Relaxed point defects in Hg3TeS2 (Cc)

Each is one defect in a periodic cell, named by the atoms that it adds and removes. Nearby atoms may have rearranged, and its site needn't be the most stable one. Unless it was free, the lattice is the bulk crystal's, which may come from another functional.

One S vacancy (Hg24S15Te8, charge +2), loosely relaxed in r2SCAN+rVV10:
47
Lattice="-6.2067 6.4839 7.0387 -6.2067 -6.4839 7.0387 8.7118 6.4839 7.0294" pbc="T T T"
Hg -1.306 -1.054 3.409
S -2.435 1.005 4.433
Hg -2.48 1.174 6.995
Hg -6.011 3.385 6.997
Hg -2.189 -2.997 7.141
Hg -2.406 5.19 7.23
Hg -6.113 -1.183 7.275
Hg 5.046 5.263 7.367
S -3.604 -1.02 7.863
Te 0.166 1.135 7.859
Hg 1.535 3.574 7.861
S 7.567 5.356 7.92
S -3.659 3.168 8.012
S 0.042 5.499 8.047
S 3.938 3.121 8.102
Hg -7.937 -3.512 10.164
Hg -3.417 -0.549 10.285
Hg -3.237 7.152 10.471
Hg 0.235 9.59 10.465
Hg -3.613 3.148 10.617
Hg 0.134 1.147 10.668
Hg -7.267 1.329 10.722
Hg 4.074 2.951 10.74
Hg 0.034 5.498 10.704
Hg 3.741 7.7 10.842
S -1.128 3.286 11.322
Te -8.391 -1.147 11.494
S 2.602 1.032 11.452
S -4.846 1.071 11.521
Te 2.665 5.266 11.496
S 2.604 9.837 11.474
Te -1.111 -1.191 11.574
S -8.499 3.345 11.574
Te -4.948 5.358 11.602
S -1.057 7.64 11.561
Hg -1.116 3.403 13.821
Hg 2.387 0.969 14.023
Hg -4.878 0.982 14.103
Hg -1.308 7.439 14.135
Hg -4.688 5.218 14.433
S 1.327 3.17 14.812
Te -9.839 1.184 14.872
S -6.026 3.143 14.974
Te 1.352 7.644 14.996
Te -2.309 1.186 15.063
S -2.267 5.319 15.075
Hg -2.347 5.442 17.717

One S vacancy (Hg24S15Te8, charge -2), relaxed in r2SCAN+rVV10:
47
Lattice="-6.2067 6.4839 7.0387 -6.2067 -6.4839 7.0387 8.7118 6.4839 7.0294" pbc="T T T"
Hg -1.329 2.855 3.285
Hg -1.034 -1.161 3.542
Hg 1.357 2.146 4.044
S -2.401 0.893 4.48
Hg -5.952 -5.497 6.975
Hg 1.513 3.546 6.952
Hg 5.27 5.239 7.022
Hg -2.354 -3.137 7.051
Hg -2.468 0.914 7.148
Hg -5.958 3.369 7.054
Hg -5.812 -1.266 7.29
Hg -2.333 5.296 7.334
Te 0.266 1.206 7.845
S -3.546 3.127 7.927
S 3.966 3.195 7.922
S 0.151 5.473 8.059
S -3.483 -1.149 8.199
Hg 4.015 3.091 10.488
Hg -3.68 3.085 10.591
Hg 0.251 1.279 10.695
Hg -0.184 5.55 10.66
Hg 0.229 9.532 10.707
Hg -7.209 1.191 10.753
Hg 3.849 7.632 10.768
Te -1.153 -1.062 11.285
Te -4.583 5.609 11.296
S -1.34 7.667 11.349
S 2.728 1.034 11.413
S -1.115 3.288 11.423
Te -8.442 -1.243 11.518
S -4.788 1.015 11.534
S -8.506 3.273 11.488
Te 2.553 5.276 11.495
S 2.682 9.802 11.453
Hg -4.098 -1.528 11.689
Hg -1.226 7.541 13.878
Hg -1.028 3.408 13.997
Hg -4.831 5.174 14.013
Hg -5.001 1.143 14.127
S 1.428 3.13 14.845
S -2.328 5.417 14.909
Te -2.283 1.088 14.988
S -6.07 3.25 15.041
Te 1.403 7.545 14.961
S 1.464 11.893 14.963
Te -9.727 1.138 15.279
Hg -2.35 5.404 17.477

One S vacancy (Hg24S15Te8, charge -1, atomic moments summing to 0.7 μB), relaxed in r2SCAN+rVV10:
47
Lattice="-6.2067 6.4839 7.0387 -6.2067 -6.4839 7.0387 8.7118 6.4839 7.0294" pbc="T T T"
Hg -1.372 2.885 3.299
Hg -1.033 -1.177 3.586
Hg 1.61 2.183 3.967
S -2.362 0.926 4.503
Hg -5.993 -5.506 6.978
Hg -2.363 -3.079 7.037
Hg 1.507 3.523 6.956
Hg -5.994 3.368 7.064
Hg 5.281 5.248 7.058
Hg -2.461 0.937 7.162
Hg -5.829 -1.218 7.306
Hg -2.354 5.278 7.37
Te 0.267 1.171 7.842
S 3.934 3.191 7.883
S -3.578 3.128 7.967
S 0.161 5.454 7.988
S -3.496 -1.122 8.211
Hg 3.959 3.069 10.465
Hg -3.611 3.052 10.601
Hg -0.129 5.541 10.631
Hg 0.21 1.28 10.674
Hg 0.247 9.479 10.685
Hg -7.221 1.204 10.777
Hg 3.87 7.645 10.766
Te -1.146 -1.105 11.312
Te -4.581 5.612 11.303
S -1.34 7.634 11.319
S 2.679 1.022 11.424
S -1.107 3.303 11.445
Hg -4.041 -1.551 11.521
S -4.794 0.975 11.533
S -8.553 3.271 11.487
Te 2.577 5.29 11.502
S 2.668 9.796 11.467
Te -8.479 -1.217 11.551
Hg -1.239 7.524 13.854
Hg -1.01 3.407 14.033
Hg -4.817 5.143 14.005
Hg -4.99 1.163 14.115
S 1.455 3.153 14.894
S -2.333 5.413 14.915
Te -2.286 1.091 14.994
S -6.09 3.243 15.036
Te 1.364 7.559 14.986
S 1.457 11.895 14.994
Te -9.754 1.181 15.276
Hg -2.379 5.402 17.473

One Te vacancy (Hg24S16Te7, charge +2), relaxed in r2SCAN+rVV10:
47
Lattice="-6.2067 6.4839 7.0387 -6.2067 -6.4839 7.0387 8.7118 6.4839 7.0294" pbc="T T T"
Hg -1.298 -1.007 3.539
Hg -1.148 3.099 3.572
S 1.305 3.368 4.447
S -2.378 1.08 4.49
Hg -2.039 -2.677 6.937
Hg -6.056 3.384 6.97
Hg -2.497 1.006 7.082
Hg 1.455 3.453 7.089
Hg -2.062 4.701 7.091
Hg -6.087 -1.265 7.222
Hg 5.109 5.186 7.261
Te 0.167 1.093 7.918
S -3.637 -1.112 8.005
S -3.68 3.1 8.017
S 3.852 3.124 7.967
S 0.135 5.466 7.979
Hg 3.883 3.135 10.539
Hg -3.661 -1.054 10.604
Hg -3.413 3.032 10.614
Hg -0.023 5.411 10.574
Hg 0.169 9.589 10.555
Hg 0.214 1.267 10.682
Hg -7.25 1.342 10.793
Hg 3.895 7.753 10.766
Hg -3.568 7.809 11.249
S -4.812 1.075 11.437
Te -4.806 5.357 11.357
Te -1.053 -1.091 11.505
Te -8.585 -1.021 11.506
S 2.678 1.078 11.497
S -8.611 3.329 11.525
S -1.061 3.294 11.518
Te 2.614 5.389 11.484
S -1.105 7.561 11.458
S 2.586 9.796 11.455
Hg 1.974 1.025 13.889
Hg -4.905 1.039 13.979
Hg -1.053 3.412 14.115
Hg -1.179 7.502 14.088
Hg -4.778 5.175 14.182
Te -2.327 1.102 15.013
S -6.08 3.11 14.985
S -2.351 5.408 14.991
Te 1.415 7.603 15.038
S 1.401 11.856 15.022
S 1.391 3.154 15.051
Hg -2.517 5.4 17.564

One Te vacancy (Hg24S16Te7, charge -2), loosely relaxed in r2SCAN+rVV10:
47
Lattice="-6.2067 6.4839 7.0387 -6.2067 -6.4839 7.0387 8.7118 6.4839 7.0294" pbc="T T T"
Hg -0.995 3.132 3.663
Hg -1.153 -1.17 3.862
S 1.49 3.22 4.375
S -2.316 1.057 4.498
Hg 1.364 3.423 7.011
Hg -2.547 1.125 7.142
Hg -5.918 3.29 7.089
Hg -6.01 -1.288 7.306
Hg 5.172 5.128 7.254
Hg -3.707 6.16 7.565
S -0.03 5.402 7.768
S -3.505 3.342 7.915
S -3.555 -1.075 7.97
Te 0.192 1.06 7.971
S 3.839 3.097 7.993
Hg -3.324 8.079 9.786
Hg -0.007 5.388 10.298
Hg -3.779 -1.016 10.548
Hg -3.73 3.147 10.459
Hg 0.305 9.547 10.464
Hg 4.084 3.111 10.601
Hg 0.22 1.283 10.79
Hg 3.931 7.717 10.798
Hg -7.395 1.128 10.873
Te -4.614 5.687 11.319
S -1.109 7.549 11.3
S -1.136 3.329 11.434
Te -1.061 -1.148 11.478
S 2.714 1.039 11.505
S -4.832 1.111 11.502
Te 2.593 5.334 11.485
S 2.666 9.825 11.498
S -8.557 3.219 11.819
Te -8.549 -1.184 11.877
Hg -1.256 7.539 13.852
Hg 2.355 0.84 14.042
Hg -0.917 3.397 13.998
Hg -4.751 5.194 14.112
Hg -4.906 0.947 14.158
Hg -8.74 2.958 14.621
S -5.993 3.156 14.924
S -2.265 5.389 14.941
Te -2.232 1.107 15.006
S 1.49 3.048 15.053
Te 1.329 7.554 15.061
S 1.384 11.736 15.161
Hg -2.223 5.407 17.516

One Te vacancy (Hg24S16Te7, charge -1, atomic moments summing to 0.7 μB), relaxed in r2SCAN+rVV10:
47
Lattice="-6.2067 6.4839 7.0387 -6.2067 -6.4839 7.0387 8.7118 6.4839 7.0294" pbc="T T T"
Hg -0.956 3.05 3.78
Hg -1.169 -1.143 3.862
S 1.549 3.09 4.257
S -2.377 1.053 4.503
Hg 1.431 3.375 6.918
Hg -2.602 1.081 7.124
Hg -5.883 3.401 7.135
Hg 5.193 5.13 7.236
Hg -6.012 -1.267 7.313
Hg -2.695 6.012 7.598
S 0.081 5.374 7.818
Te 0.135 1.108 7.942
S -3.48 3.349 7.95
S -3.56 -1.151 7.983
S 3.85 3.111 7.985
Hg -3.384 7.777 9.658
Hg -0.001 5.417 10.396
Hg -3.698 3.12 10.501
Hg 0.268 9.536 10.507
Hg -3.816 -1.064 10.562
Hg 4.052 3.117 10.589
Hg 0.172 1.276 10.748
Hg -7.371 1.196 10.777
Hg 3.862 7.736 10.775
S -1.158 7.552 11.307
Te -4.645 5.628 11.358
Te -1.091 -1.14 11.47
S -4.841 1.076 11.484
S 2.678 1.073 11.541
S -1.147 3.334 11.452
Te 2.601 5.336 11.512
S 2.631 9.829 11.533
Te -8.559 -1.117 11.808
S -8.571 3.226 11.774
Hg -1.259 7.541 13.863
Hg 2.03 1.014 13.985
Hg -1.015 3.452 14.016
Hg -4.895 0.985 14.121
Hg -4.807 5.218 14.193
Hg -8.731 2.923 14.522
S -6.052 3.135 14.942
Te -2.241 1.104 15.002
S -2.323 5.434 14.996
Te 1.357 7.612 15.003
S 1.38 3.166 15.135
S 1.428 11.847 15.151
Hg -2.342 5.408 17.578

One Hg vacancy (Hg23S16Te8, charge -2), loosely relaxed in r2SCAN+rVV10:
47
Lattice="-6.2067 6.4839 7.0387 -6.2067 -6.4839 7.0387 8.7118 6.4839 7.0294" pbc="T T T"
Hg -1.29 -1.023 3.583
S 1.304 3.351 4.399
S -2.383 1.113 4.457
Hg 1.462 3.412 6.956
Hg -2.309 -2.979 7.067
Hg -2.508 0.994 7.105
Hg -6.232 3.279 7.144
Hg 5.109 5.261 7.227
Hg -2.336 5.187 7.321
S -3.772 -1.075 7.787
Te 0.161 1.149 7.995
S -3.654 3.147 7.985
S 3.881 3.135 7.953
S 0.167 5.396 7.998
S 7.591 5.425 7.97
Hg -7.402 -3.415 10.35
Hg -3.791 -1.068 10.304
Hg -7.345 1.307 10.532
Hg 3.806 3.261 10.537
Hg -3.503 3.043 10.583
Hg 0.232 5.446 10.6
Hg 0.228 9.538 10.619
Hg 0.182 1.293 10.837
Hg 3.746 7.527 10.843
Hg -3.527 7.81 10.771
Te -1.158 -1.115 11.446
S -4.859 1.042 11.436
Te -8.507 -1.102 11.536
S 2.649 1.09 11.506
S -8.586 3.295 11.463
S -1.119 3.358 11.533
Te -4.809 5.383 11.482
S -1.086 7.529 11.517
S 2.634 9.78 11.514
Te 2.618 5.277 11.958
Hg -4.991 1.039 14
Hg 2.409 1.154 14.137
Hg -0.901 3.436 14.184
Hg -0.999 7.543 14.197
Hg -4.792 5.218 14.299
S 1.522 3.4 14.9
Te 1.646 7.222 14.88
Te -9.784 1.13 14.994
S -6.094 3.148 15.018
S -2.331 5.426 15.025
Te -2.367 1.151 15.054
Hg -2.447 5.435 17.641

One interstitial S atom (Hg24S17Te8, charge -2), loosely relaxed in r2SCAN+rVV10:
49
Lattice="-6.2067 6.4839 7.0387 -6.2067 -6.4839 7.0387 8.7118 6.4839 7.0294" pbc="T T T"
Hg -1.102 -1.018 3.488
Hg -1.037 2.932 3.851
S -2.436 0.937 4.437
S 1.383 3.32 4.595
Hg -5.772 -1.262 7.132
Hg -2.472 1.184 7.099
Hg -1.93 5.384 7.147
S -3.991 3.155 7.231
Hg 5.035 5.165 7.211
Hg 1.376 3.704 7.277
S 0.656 5.984 7.733
S -3.402 -1.096 7.96
Te 0.184 1.238 8.1
S 3.846 3.123 8.072
S -6.898 -3.343 8.255
S -1.381 3.949 9.101
Hg -3.628 3.132 9.811
Hg -3.697 -1.149 10.569
Hg -7.267 1.268 10.739
Hg 3.953 3.075 10.677
Hg 3.678 7.511 10.843
Hg -3.689 7.71 10.774
Hg -0.054 1.442 10.999
Hg -0.644 5.385 10.992
S -4.703 1.203 11.07
S 2.421 9.693 11.297
Te -1.021 -1.233 11.434
Te -8.556 -1.12 11.467
S 2.544 1.07 11.504
S -8.549 3.332 11.451
Te -4.726 5.207 11.48
Te 2.313 5.2 11.468
S -1.203 7.701 11.635
S -1.263 3.185 12.228
Hg -4.191 1.211 13.523
Hg 2.222 9.671 13.855
Hg 2.484 0.93 14.071
Hg -8.438 3.306 14.06
Hg -1.472 7.412 14.265
Hg -4.978 5.305 14.351
Hg -0.482 3.617 14.601
S -5.963 3.011 14.73
Te -9.762 1.069 15.013
Te 1.266 7.376 14.984
S 1.356 11.806 14.96
S -2.402 5.241 15.127
Te -1.976 1.191 15.151
Hg -6.128 2.916 17.213
Hg -2.602 5.386 17.737

One interstitial S atom (Hg24S17Te8, charge -1, atomic moments summing to 0.7 μB), loosely relaxed in r2SCAN+rVV10:
49
Lattice="-6.2067 6.4839 7.0387 -6.2067 -6.4839 7.0387 8.7118 6.4839 7.0294" pbc="T T T"
Hg -1.192 -1.035 3.499
Hg -1.001 2.99 3.737
S -2.413 1.006 4.416
S 1.413 3.304 4.5
Hg -6.167 -5.52 7.065
Hg -2.44 1.092 7.052
Hg 1.362 3.536 7.127
Hg -5.877 -1.254 7.163
Hg 5.037 5.205 7.212
Hg -2.045 5.148 7.251
S -3.873 3.155 7.4
S 0.474 5.757 7.772
S -3.461 -1.11 7.922
S 7.532 5.388 7.924
S 3.814 3.172 8.036
Te 0.171 1.166 8.102
S -7.006 -3.333 8.168
S -1.416 3.88 9.405
Hg -3.706 3.111 10.061
Hg 0.123 9.41 10.266
Hg -3.688 -1.106 10.521
Hg 3.919 3.06 10.624
Hg -7.368 1.243 10.71
Hg 3.809 7.62 10.712
Hg -3.618 7.698 10.716
Hg 0.078 1.297 11.021
S -4.8 1.137 11.128
Hg -0.352 5.382 11.101
S 2.5 9.73 11.276
Te -1.054 -1.251 11.439
S -8.586 3.332 11.448
Te 2.46 5.303 11.432
Te -8.549 -1.133 11.493
S 2.617 1.053 11.511
Te -4.802 5.293 11.479
S -1.183 7.665 11.616
S -1.184 3.083 12.183
Hg -4.607 1.132 13.629
Hg 2.385 9.883 13.815
Hg -8.445 3.318 14.052
Hg -4.909 5.321 14.31
Hg -1.298 7.542 14.251
Hg -0.653 3.624 14.653
S -5.996 3.082 14.8
Te -9.721 1.027 14.977
Te -2.177 1.199 14.993
Te 1.389 7.532 14.954
S -2.382 5.392 15.071
Hg -2.508 5.405 17.671

One interstitial Hg atom (Hg25S16Te8, charge +2), relaxed in r2SCAN+rVV10:
49
Lattice="-6.2067 6.4839 7.0387 -6.2067 -6.4839 7.0387 8.7118 6.4839 7.0294" pbc="T T T"
Hg -0.921 3.174 3.61
Hg -1.343 -0.853 3.808
S 1.436 3.356 4.52
S -2.392 1.298 4.556
Hg -2.436 -3.036 7.029
Hg -6.204 -5.355 7.126
Hg -2.522 0.954 7.08
Hg 1.386 3.395 7.08
Hg 5.071 4.923 7.102
Hg -2.224 5.345 7.218
Hg -6.102 -1.231 7.308
S 0.202 5.451 7.993
S -3.644 -1.06 8.051
Te 0.084 1.154 8.061
S 3.78 3.057 8.055
S 7.455 5.558 8.142
S -3.362 3.215 8.187
Hg -5.503 4.23 8.167
Hg 0.07 5.484 10.534
Hg 4.034 7.614 10.464
Hg -3.597 -1.048 10.642
Hg 3.848 3.083 10.628
Hg 0.149 1.348 10.849
Hg -3.336 3.086 10.892
Hg -3.547 7.736 10.888
S 2.575 9.764 10.906
Hg -7.145 1.469 11.235
Te -0.943 -1.162 11.439
Te -8.488 -1.001 11.472
S -4.723 1.076 11.528
S -8.636 3.412 11.494
Te -4.846 5.374 11.545
Te 2.678 5.43 11.548
S -1.072 7.553 11.55
S 2.597 1.103 11.59
S -0.979 3.433 11.65
Hg 2.047 8.892 13.037
Hg -1.28 7.467 14.13
Hg -4.797 1.041 14.18
Hg -0.999 3.538 14.264
Hg -4.866 5.287 14.352
Te -2.122 1.016 14.781
S -6.138 3.14 14.78
Te -9.788 1.145 15.11
S 1.383 3.201 15.113
S -2.414 5.419 15.092
Te 1.342 7.627 15.235
Hg -6.282 2.967 17.253
Hg -2.425 5.581 17.701

S in place of one Hg atom (Hg23S17Te8, charge +2), loosely relaxed in r2SCAN+rVV10:
48
Lattice="-6.2067 6.4839 7.0387 -6.2067 -6.4839 7.0387 8.7118 6.4839 7.0294" pbc="T T T"
Hg -1.224 -1.215 3.358
Hg -0.996 2.974 4.048
S -2.337 0.925 4.44
S 1.439 3.367 4.575
Hg -2.229 -2.906 6.992
Hg -2.414 1.064 7.027
Hg -6.141 3.459 6.988
Hg -5.948 -0.97 7.078
Hg -2.445 5.144 7.071
Hg 1.415 3.525 7.189
Hg 5.193 5.186 7.2
S -6.048 -4.843 7.454
S -3.708 3.128 7.871
S 3.838 3.191 7.945
S 7.594 5.456 7.891
S -3.571 -1.031 8.001
S -0.044 5.473 7.969
Te 0.145 1.194 8.071
S -6.862 -3.276 8.304
Hg -3.562 3.066 10.415
Hg 3.873 2.866 10.499
Hg 0.157 9.567 10.521
Hg -3.701 -1.01 10.585
Hg -0.039 5.449 10.601
Hg 3.924 7.677 10.824
Hg -7.26 1.306 10.888
Hg 0.482 1.192 10.96
Hg -3.645 7.703 10.986
S -1.083 3.19 11.28
Te -8.59 -1.128 11.359
Te 2.629 5.242 11.382
Te -1.06 -1.099 11.458
S 2.842 0.862 11.517
S -4.816 1.097 11.494
S -8.646 3.3 11.508
Te -4.846 5.288 11.504
S -1.141 7.563 11.452
S 2.579 9.689 11.45
Hg -1.576 3.349 13.695
Hg -1.289 7.557 14.038
Hg -4.929 0.985 14.089
Hg -4.945 5.296 14.351
S -2.373 5.386 14.882
Te -2.306 1.075 15.035
S -6.1 3.126 14.966
Te -9.891 1.246 15.082
Te 1.31 7.638 15.068
Hg -2.571 5.248 17.434

S in place of one Hg atom (Hg23S17Te8, charge +1, atomic moments summing to 0.7 μB), loosely relaxed in r2SCAN+rVV10:
48
Lattice="-6.2067 6.4839 7.0387 -6.2067 -6.4839 7.0387 8.7118 6.4839 7.0294" pbc="T T T"
Hg -1.244 -1.195 3.339
Hg -0.968 2.946 4.09
S -2.342 0.917 4.47
S 1.458 3.378 4.596
Hg -2.222 -2.939 6.996
Hg -6.16 3.457 7.008
Hg -5.992 -1.03 7.091
Hg -2.448 1.05 7.061
Hg -2.463 5.18 7.076
Hg 1.403 3.529 7.207
Hg 5.235 5.137 7.2
S -6.004 -4.728 7.362
S -3.705 3.141 7.877
S 7.624 5.494 7.887
S -3.588 -1.058 7.989
Te 0.142 1.184 8.05
S 3.837 3.179 7.955
S -0.042 5.489 7.97
S -6.879 -3.258 8.351
Hg -3.544 3.055 10.415
Hg 3.887 2.859 10.507
Hg 0.155 9.559 10.532
Hg -3.738 -0.995 10.56
Hg -0.008 5.461 10.598
Hg 3.927 7.714 10.815
Hg 0.43 1.154 10.91
Hg -7.27 1.285 10.876
Hg -3.674 7.692 10.985
S -1.073 3.209 11.28
Te -8.583 -1.152 11.36
Te 2.659 5.256 11.378
S -1.152 7.556 11.447
Te -1.098 -1.123 11.46
S 2.809 0.865 11.49
S -4.819 1.105 11.509
S -8.629 3.308 11.503
Te -4.857 5.267 11.499
S 2.571 9.711 11.459
Hg -1.596 3.351 13.685
Hg -1.279 7.552 14.03
Hg -4.894 0.992 14.116
Hg -4.934 5.283 14.32
S -2.375 5.387 14.88
Te -2.269 1.063 15.035
S -6.091 3.119 14.982
Te -9.868 1.263 15.102
Te 1.32 7.638 15.061
Hg -2.564 5.264 17.43

Te in place of one Hg atom (Hg23S16Te9, charge +2), relaxed in r2SCAN+rVV10:
48
Lattice="-6.2067 6.4839 7.0387 -6.2067 -6.4839 7.0387 8.7118 6.4839 7.0294" pbc="T T T"
Hg -1.171 -1.071 3.487
Hg -1.018 3.117 3.574
S -2.29 1.061 4.388
S 1.384 3.373 4.432
Hg -2.285 1.209 6.936
Hg 1.508 3.432 7.026
Hg -5.893 3.486 7.026
Hg -6.234 -5.431 7.122
Hg 5.146 5.158 7.217
Te -5.956 -1.471 7.348
Hg -2.299 5.272 7.282
S -3.365 -0.923 7.921
Te 0.251 1.155 7.998
S 3.908 3.113 8.033
S -3.563 3.167 7.963
S 0.162 5.376 8.032
Hg -3.599 3.084 10.531
Hg 0.147 9.571 10.491
Hg -3.682 -1.004 10.562
Hg 3.967 3.004 10.622
Hg -0.158 5.425 10.58
Hg -7.275 1.21 10.75
Hg -3.577 7.775 10.749
Hg 0.17 1.273 10.779
Hg 4.002 7.94 10.853
S -8.532 3.308 11.422
Te -8.579 -1.119 11.514
Te -1.074 -1.11 11.488
S -4.833 1.074 11.483
S -1.17 3.286 11.484
Te -4.789 5.39 11.519
S -1.103 7.582 11.5
S 2.54 9.83 11.505
S 2.599 1.1 11.55
Te 2.65 5.41 11.571
Hg -1.416 3.31 13.998
Hg -8.463 3.435 13.998
Hg -1.424 7.439 14.016
Hg -4.994 1.005 14.065
Hg -4.84 5.206 14.309
Te 1.419 7.498 14.887
Te -9.786 1.182 15
S -6.089 3.129 14.978
S 1.082 3.108 14.983
S 1.402 11.848 14.982
Te -2.396 0.976 15.124
S -2.381 5.373 15.08
Hg -2.517 5.475 17.674

Te in place of one Hg atom (Hg23S16Te9, charge +1, atomic moments summing to 0.6 μB), relaxed in r2SCAN+rVV10:
48
Lattice="-6.2067 6.4839 7.0387 -6.2067 -6.4839 7.0387 8.7118 6.4839 7.0294" pbc="T T T"
Hg -1.092 3.135 3.517
Hg -1.222 -1.07 3.572
S -2.322 1.082 4.427
S 1.337 3.397 4.406
Hg -2.362 1.267 6.986
Hg 1.465 3.453 6.989
Hg -6.041 3.398 7.07
Hg 5.168 5.194 7.22
Te -5.719 -1.921 7.252
Hg -2.313 5.303 7.312
S -3.313 -0.951 7.922
Te 0.212 1.189 8.004
S -3.623 3.229 7.973
S 3.869 3.153 7.97
S 0.149 5.392 8.063
Hg -3.692 -0.984 10.535
Hg -3.592 3.079 10.541
Hg 3.931 3.074 10.532
Hg 0.169 9.543 10.52
Hg -7.325 1.271 10.559
Hg -0.171 5.447 10.631
Hg 0.19 1.282 10.799
Hg -3.583 7.806 10.774
Hg 3.95 7.904 10.867
Te -8.536 -1.069 11.531
Te -1.075 -1.108 11.482
S -4.88 1.082 11.451
S 2.633 1.106 11.519
S -8.569 3.295 11.453
S -1.177 3.286 11.51
Te -4.799 5.403 11.508
S -1.126 7.601 11.526
S 2.556 9.862 11.507
Te 2.633 5.376 11.587
Hg -5.004 0.978 14.003
Hg -8.356 3.421 14.028
Hg 2.471 0.956 14.096
Hg -1.447 3.358 14.053
Hg -1.165 7.529 14.146
Hg -4.837 5.259 14.305
Te 1.525 7.436 14.855
Te -9.796 1.205 15.011
S 1.054 2.988 14.972
S -6.006 3.132 14.997
Te -2.425 0.985 15.127
S -2.379 5.461 15.055
S 1.384 11.84 15.051
Hg -2.454 5.465 17.646

Hg in place of one S atom (Hg25S15Te8, charge +2), relaxed in r2SCAN+rVV10:
48
Lattice="-6.2067 6.4839 7.0387 -6.2067 -6.4839 7.0387 8.7118 6.4839 7.0294" pbc="T T T"
Hg -1.186 -1.023 3.481
Hg -1.096 3.113 3.475
S -2.41 1.066 4.325
S 1.271 3.254 4.543
Hg -2.147 1.478 6.746
Hg -5.936 3.469 6.993
Hg 1.416 3.336 7.192
Hg 5.18 5.14 7.192
Hg -2.316 5.302 7.285
S 3.869 3.122 7.943
S 7.609 5.39 7.933
S -3.575 3.161 7.961
S 0.149 5.399 7.971
Hg -3.563 -1.052 8.066
Te 0.188 0.993 8.05
Hg 3.852 3.01 10.5
Hg -3.465 3.06 10.53
Hg 0.107 5.421 10.539
Hg 0.145 9.521 10.614
Hg 3.8 7.844 10.731
Hg -7.338 1.255 10.775
Hg 0.109 1.306 10.862
Hg -3.489 7.808 10.898
Hg -3.909 -1.015 11.167
Te -1.156 -1.118 11.435
S 2.592 1.042 11.448
S -8.623 3.374 11.393
Te -4.784 5.373 11.412
Te -8.565 -1.113 11.519
S -1.113 3.375 11.504
Te 2.735 5.371 11.488
S -1.059 7.501 11.508
S 2.559 9.87 11.467
S -4.89 1.21 11.57
Hg -8.252 2.972 13.806
Hg 2.517 0.987 13.995
Hg -1.104 3.374 14.082
Hg -1.191 7.495 14.086
Hg -4.925 1.062 14.217
Hg -4.725 5.147 14.157
Hg 2.209 5.215 14.183
Te -2.28 1.044 15.004
S 1.345 3.062 14.996
S -6.067 3.197 15.046
S -2.321 5.402 14.99
Te 1.446 7.683 15.026
Te -9.843 1.153 15.11
Hg -2.46 5.443 17.551

Hg in place of one S atom (Hg25S15Te8, charge -2), loosely relaxed in r2SCAN+rVV10:
48
Lattice="-6.2067 6.4839 7.0387 -6.2067 -6.4839 7.0387 8.7118 6.4839 7.0294" pbc="T T T"
Hg -1.222 -0.96 3.678
S -2.299 1.268 4.306
Hg 1.817 1.836 4.874
Hg -2.408 1.146 6.831
Hg -6.04 -5.555 7.023
Hg -6.015 3.414 7.055
Hg -2.389 5.471 7.098
Hg -6.127 -1.258 7.179
Hg 1.529 3.289 7.266
Hg 5.086 5.168 7.436
S -3.588 -1.04 7.729
S -3.58 3.217 7.835
S 7.582 5.386 8.015
S 0.088 5.335 8.075
Te 0.039 1.007 8.199
S 3.94 3.067 8.198
Te -3.631 7.546 8.381
Hg -6.323 -3.759 9.959
Hg -3.414 -0.675 10.175
Hg -3.68 3.179 10.399
Hg 0.153 9.412 10.552
Hg -0.104 5.537 10.658
Hg -7.402 1.145 10.824
Hg 3.969 3.016 10.804
Hg 3.943 7.804 10.789
Hg 0.129 1.24 11.035
Te -8.42 -1.39 11.381
S -1.211 3.324 11.392
Te 2.622 5.405 11.388
S -1.365 7.583 11.403
S 2.655 0.944 11.473
S -4.83 1.193 11.452
Te -4.729 5.508 11.452
S 2.55 9.82 11.469
Te -1.114 -1.219 11.604
S -8.508 3.317 11.575
Hg -5.301 -1.846 11.871
Hg -1.255 7.541 13.923
Hg -1.169 3.509 13.968
Hg -4.964 0.89 14.085
Hg -8.613 3.153 14.16
Hg -4.945 5.162 14.212
S 1.281 3.103 14.585
Te -2.331 1.145 14.984
S -6.111 3.059 15.003
S -2.432 5.449 14.964
Te 1.36 7.597 15.009
Hg -2.33 5.367 17.556

Hg in place of one S atom (Hg25S15Te8, charge -1, atomic moments summing to 0.6 μB), relaxed in r2SCAN+rVV10:
48
Lattice="-6.2067 6.4839 7.0387 -6.2067 -6.4839 7.0387 8.7118 6.4839 7.0294" pbc="T T T"
Hg -0.869 2.867 3.28
Hg -1.093 -1.083 3.564
S -2.414 1.018 4.335
Hg 1.505 1.901 4.602
Hg -2.388 1.115 6.881
Hg -5.983 -5.511 7.021
Hg -5.973 3.416 7.04
Hg -6.068 -1.242 7.206
Hg 1.571 3.3 7.277
Hg 5.138 5.204 7.347
Hg -2.399 5.446 7.281
S -3.557 -1.065 7.782
S -3.552 3.183 7.857
S 7.626 5.4 7.958
Te 0.147 0.984 8.063
S 3.974 3.096 8.106
S 0.098 5.34 8.098
Te -3.635 7.636 8.434
Hg -3.35 -0.666 10.219
Hg -3.63 3.159 10.448
Hg 0.166 9.389 10.561
Hg -7.321 1.186 10.744
Hg 4.017 3.039 10.72
Hg -0.198 5.559 10.69
Hg 3.811 7.7 10.765
Hg 0.197 1.286 10.876
S -1.156 3.304 11.446
Te 2.546 5.323 11.426
Te -4.648 5.532 11.407
S -1.413 7.626 11.395
Te -8.536 -1.244 11.492
Te -1.014 -1.173 11.541
S 2.68 0.996 11.48
S -4.807 1.174 11.47
S -8.494 3.307 11.548
S 2.567 9.794 11.46
Hg -5.322 -1.762 11.923
Hg -1.243 7.512 13.903
Hg -1.043 3.446 14.018
Hg -4.974 0.907 14.115
Hg -8.567 3.155 14.122
Hg -4.831 5.07 14.128
S 1.381 3.117 14.797
S -2.364 5.41 14.949
Te -2.323 1.128 14.983
S -6.085 3.078 15.001
Te 1.371 7.609 14.969
Hg -2.445 5.372 17.512
